Relaxed structures: TlGeF2Br

Sheets with different numbers of (001) layers were taken from layered TlGeF2Br, stacked as in the bulk. Indices refer to the conventional cell of the ordered crystal (P21/m). Each sheet stands free in vacuum, and its atoms and in-plane lattice relaxed.

TlGeF2Br (P21/m), relaxed in LDA (CP2K):
{"group": "P2_1/m", "cell": {"a": 5.633, "b": 5.885, "c": 7.024, "beta": 111.91}, "sites": [["Br", "2e", 0.0819, 0.75, 0.8572], ["F", "4f", 0.4936, 0.0295, 0.2941], ["Ge", "2e", 0.3884, 0.25, 0.0967], ["Tl", "2e", 0.1598, 0.75, 0.3651]]}
